Relaxed surfaces of SiV2Tc2 (I4/mmm)

Miller indices refer to the conventional cell with roughly a = 3.0 Å, c = 14.7 Å. A slab's termination, or an adsorbate's site, needn't be the most stable one. Unless it was free, the lattice is the bulk crystal's, which may come from another functional.

A (001) slab (4 Si, 8 Tc and 8 V atoms), relaxed in r2SCAN:
20
Lattice="4.2461 0 0 0 4.2461 0 0 0 29.1961" pbc="T T F"
Si 0 0 7.604
Tc 2.123 0 8.802
Tc 0 2.123 8.802
V 2.123 2.123 10.149
V 0 0 10.212
V 2.123 0 11.722
V 0 2.123 11.722
Tc 0 0 13.136
Tc 2.123 2.123 13.13
Si 2.123 0 14.598
Si 0 2.123 14.598
Tc 0 0 16.066
Tc 2.123 2.123 16.06
V 2.123 0 17.474
V 0 2.123 17.474
V 0 0 19.047
V 2.123 2.123 18.984
Tc 2.123 0 20.394
Tc 0 2.123 20.394
Si 2.123 2.123 21.592

A (001) slab (2 Si, 4 Tc and 4 V atoms), relaxed in r2SCAN with the first 4 atoms held:
10
Lattice="3.0025 0 0 0 3.0025 0 0 0 27.724" pbc="T T F"
V 1.501 1.501 11.733
Tc 0 0 13.126
Si 1.501 1.501 14.598
Tc 0 0 16.07
Si 0 0 7.46
Tc 1.501 1.501 8.689
V 0 0 10.175
V 1.501 1.501 17.458
V 0 0 19.049
Tc 1.501 1.501 20.311

A (110) slab (6 Si, 12 Tc and 12 V atoms), relaxed in r2SCAN:
30
Lattice="4.2461 0 0 -2.1231 7.3181 0 0 0 25.1753" pbc="T T F"
Si 0 0 7.12
V 0 2.822 7.309
V 2.123 4.496 7.309
Tc 2.123 1.473 7.384
Tc 0 5.845 7.384
Tc 0 1.483 9.387
V 2.123 2.879 9.386
V 0 4.439 9.386
Tc 2.123 5.835 9.387
Si 2.123 0 9.452
Si 0 0 11.537
Tc 2.123 1.473 11.53
V 0 2.867 11.521
V 2.123 4.451 11.521
Tc 0 5.845 11.53
Si 2.123 0 13.638
Tc 0 1.473 13.645
Tc 2.123 5.845 13.645
V 2.123 2.867 13.654
V 0 4.451 13.654
Si 0 0 15.723
Tc 2.123 1.483 15.788
V 0 2.879 15.789
V 2.123 4.439 15.789
Tc 0 5.835 15.788
Tc 0 1.473 17.791
Tc 2.123 5.845 17.791
V 2.123 2.822 17.866
V 0 4.496 17.866
Si 2.123 0 18.056

A (105) slab (6 Si, 12 Tc and 12 V atoms), relaxed in r2SCAN:
30
Lattice="3.0025 0 0 -1.5012 10.4832 0 0 0 25.1287" pbc="T T F"
V 0 1.94 7.32
V 1.501 4.193 7.403
Tc 0 6.237 7.369
Si 1.501 8.318 7.402
Tc 0 10.451 7.375
V 1.501 2.014 9.428
Tc 0 4.083 9.394
Si 1.501 6.188 9.394
V 1.501 10.329 9.372
Tc 0 8.263 9.469
Tc 0 1.938 11.494
Si 1.501 4.015 11.54
Tc 0 6.108 11.514
V 1.501 8.189 11.496
V 0 10.368 11.576
Si 1.501 1.903 13.589
Tc 0 3.979 13.634
V 1.501 6.032 13.553
V 0 8.211 13.633
Tc 1.501 10.292 13.615
Tc 0 1.834 15.735
V 1.501 3.903 15.701
Tc 1.501 8.138 15.66
Si 0 10.213 15.735
V 0 6.072 15.757
V 1.501 1.724 17.726
Si 0 8.082 17.726
V 0 3.978 17.809
Tc 1.501 5.95 17.754
Tc 1.501 10.163 17.76

A (103) slab (6 Si, 12 Tc and 12 V atoms), relaxed in r2SCAN:
30
Lattice="3.0025 0 0 -1.5012 8.5929 0 0 0 29.4559" pbc="T T F"
V 0 2.356 7.469
Tc 1.501 0.505 7.884
Si 1.501 6.992 8.427
Tc 0 4.969 8.821
V 1.501 2.963 9.379
V 0 0.852 9.864
Tc 0 7.466 10.425
Si 1.501 5.428 10.835
Tc 0 3.403 11.376
V 1.501 1.421 11.972
V 1.501 7.888 12.426
Tc 0 5.897 12.926
Si 1.501 3.87 13.438
Tc 0 1.843 13.958
V 0 8.453 14.512
V 1.501 6.31 14.943
Tc 0 4.327 15.498
Si 1.501 2.3 16.018
Tc 0 0.274 16.53
V 0 6.875 17.03
V 1.501 4.749 17.484
Tc 0 2.767 18.08
Si 1.501 0.742 18.621
Tc 1.501 7.297 19.031
V 0 5.318 19.592
V 1.501 3.207 20.077
Tc 0 1.201 20.635
Si 0 7.771 21.029
Tc 1.501 5.666 21.572
V 0 3.814 21.987
